Relaxed structures: Im-3m Mo(111) on P63mc PbI2(0001)

1 cell of Mo(111) on 1 of PbI2(0001), with [01-1] along [11-20]; the film is strained by +2.6% and +2.6% in the plane and −1.7% along its normal. The learned potential PET-MAD placed the film on the substrate, for up to three pairs of terminations. DFT then relaxed up to 6 Å on each side of the interface, with the rest of the substrate held and the rest of the film rigid, and the same atoms of each slab alone.

The interface (8 I, 13 Mo and 4 Pb atoms), relaxed in r2SCAN+rVV10:
25
Lattice="4.5697 0 0 -2.2849 3.9575 0 0 0 50.4" pbc="T T F"
I -0.002 2.634 6.665
Pb 2.284 1.314 8.55
I 2.281 3.953 10.428
I 2.285 1.319 13.756
Pb 0 2.638 15.639
I 0 0 17.519
I 0 2.638 20.817
Pb 2.285 1.319 22.699
I 0 0 24.58
I 2.494 1.481 27.736
Pb 0.277 2.834 29.58
I 0.225 0.171 31.623
Mo -0.802 2.217 33.566
Mo 1.493 3.514 34.356
Mo 1.517 0.897 35.161
Mo -0.746 2.215 36.046
Mo 1.536 3.526 36.928
Mo 1.541 0.894 37.797
Mo -0.733 2.205 38.691
Mo 1.553 3.525 39.644
Mo 1.554 0.887 40.525
Mo -0.73 2.205 41.4
Mo 1.556 3.524 42.372
Mo 1.555 0.888 43.06
Mo -0.725 2.206 43.783

The slab of P63mc PbI2(0001) alone (8 I and 4 Pb atoms), relaxed in r2SCAN+rVV10:
12
Lattice="4.5697 0 0 -2.2849 3.9575 0 0 0 38.4" pbc="T T F"
I -0.002 2.634 6.696
Pb 2.284 1.314 8.582
I 2.281 3.953 10.459
I 2.285 1.319 13.787
Pb 0 2.638 15.67
I 0 0 17.55
I 0 2.638 20.848
Pb 2.285 1.319 22.73
I 0 0 24.611
I 2.289 1.311 27.937
Pb 0.007 2.63 29.819
I -2.28 3.95 31.704

The strained slab of Im-3m Mo(111) alone (13 Mo atoms), relaxed in r2SCAN+rVV10:
13
Lattice="4.5697 0 0 -2.2849 3.9575 0 0 0 24" pbc="T T F"
Mo -0.765 2.275 6.969
Mo 1.55 3.578 7.688
Mo 1.535 0.948 8.373
Mo -0.734 2.258 9.371
Mo 1.561 3.571 10.238
Mo 1.558 0.935 11.12
Mo -0.715 2.247 12.017
Mo 1.571 3.567 12.97
Mo 1.573 0.929 13.851
Mo -0.711 2.247 14.726
Mo 1.575 3.566 15.698
Mo 1.574 0.93 16.387
Mo -0.706 2.248 17.11
